Relaxed crystal structures

Ag3NiCoMnO6 (C2), relaxed in r2SCAN+U:
{"group": "C2", "cell": {"a": 5.075, "b": 8.788, "c": 6.395, "beta": 105.38}, "sites": [["Ni", "2a", 0, 0, 0], ["Co", "2a", 0, 0.3333, 0], ["Mn", "2a", 0, 0.6667, 0], ["Ag", "2b", 0, 0.4995, 0.5], ["Ag", "2b", 0, 0.1696, 0.5], ["Ag", "2b", 0, 0.8309, 0.5], ["O", "4c", 0.4066, 0.0002, 0.161], ["O", "4c", 0.3778, 0.324, 0.1608], ["O", "4c", 0.377, 0.6757, 0.1608]]}

Ag5NiCo3MnO10 (C2), relaxed in r2SCAN+U:
{"group": "C2", "cell": {"a": 5.026, "b": 14.533, "c": 6.378, "beta": 105.24}, "sites": [["Ni", "2a", 0, -0.0012, 0], ["Co", "2a", 0, 0.2022, 0], ["Co", "2a", 0, 0.3981, 0], ["Mn", "2a", 0, 0.6003, 0], ["Co", "2a", 0, 0.7999, 0], ["Ag", "2b", 0, 0.102, 0.5], ["Ag", "2b", 0, 0.3004, 0.5], ["Ag", "2b", 0, 0.4995, 0.5], ["Ag", "2b", 0, 0.7006, 0.5], ["Ag", "2b", 0, 0.8971, 0.5], ["O", "4c", 0.4081, 0.0005, 0.1624], ["O", "4c", 0.3834, 0.2, 0.157], ["O", "4c", 0.3797, 0.3941, 0.1606], ["O", "4c", 0.3779, 0.6066, 0.1607], ["O", "4c", 0.3844, 0.8, 0.1559]]}

Ag4NiCo2MnO8 (P2/m), relaxed in r2SCAN+U:
{"group": "P2/m", "cell": {"a": 5.065, "b": 2.906, "c": 12.778, "beta": 105.75}, "sites": [["Ni", "1a", 0, 0, 0], ["Mn", "1e", 0.5, 0.5, 0], ["Co", "1c", 0, 0, 0.5], ["Co", "1h", 0.5, 0.5, 0.5], ["Ag", "2n", -0.0033, 0.5, 0.2522], ["Ag", "2m", 0.5013, 0, 0.2533], ["O", "2m", 0.4077, 0, 0.0824], ["O", "2n", 0.8696, 0.5, 0.0833], ["O", "2m", 0.3858, 0, 0.5765], ["O", "2n", 0.8853, 0.5, 0.577]]}

Ag4NiMnAl2O8 (P2/m), relaxed in r2SCAN+U:
{"group": "P2/m", "cell": {"a": 5.075, "b": 2.911, "c": 12.795, "beta": 105.71}, "sites": [["Ni", "1a", 0, 0, 0], ["Mn", "1e", 0.5, 0.5, 0], ["Al", "1c", 0, 0, 0.5], ["Al", "1h", 0.5, 0.5, 0.5], ["Ag", "2n", -0.0043, 0.5, 0.2513], ["Ag", "2m", 0.5005, 0, 0.2524], ["O", "2m", 0.4075, 0, 0.0821], ["O", "2n", 0.8691, 0.5, 0.0829], ["O", "2m", 0.386, 0, 0.5765], ["O", "2n", 0.8857, 0.5, 0.5769]]}

Cu4NiRh2SnO8 (P2/m), relaxed in r2SCAN+U:
{"group": "P2/m", "cell": {"a": 5.349, "b": 3.123, "c": 11.966, "beta": 107.39}, "sites": [["Ni", "1a", 0, 0, 0], ["Sn", "1e", 0.5, 0.5, 0], ["Rh", "1c", 0, 0, 0.5], ["Rh", "1h", 0.5, 0.5, 0.5], ["Cu", "2n", -0.0031, 0.5, 0.2513], ["Cu", "2m", 0.5034, 0, 0.2549], ["O", "2m", 0.3982, 0, 0.0935], ["O", "2n", 0.8888, 0.5, 0.0901], ["O", "2m", 0.3925, 0, 0.5865], ["O", "2n", 0.8939, 0.5, 0.5885]]}

Ag4NiCo2MnO8 (P312), relaxed in r2SCAN+U:
{"group": "P312", "cell": {"a": 5.044, "c": 24.65}, "sites": [["Co", "1a", 0, 0, 0], ["Co", "1c", "1/3", "2/3", 0], ["Co", "1e", "2/3", "1/3", 0], ["Ni", "2g", 0, 0, 0.2489], ["Co", "2h", "1/3", "2/3", 0.2489], ["Mn", "2i", "2/3", "1/3", 0.2489], ["Ni", "1b", 0, 0, 0.5], ["Mn", "1d", "1/3", "2/3", 0.5], ["Co", "1f", "2/3", "1/3", 0.5], ["Ag", "6l", 0.3356, -0.0007, 0.1234], ["Ag", "6l", 0.6611, 0, 0.3745], ["O", "6l", 0.333, 0, 0.0383], ["O", "6l", 0.3526, 0.0002, 0.2083], ["O", "6l", 0.6484, 0.0002, 0.2895], ["O", "6l", 0.6479, -0.0002, 0.4594]]}
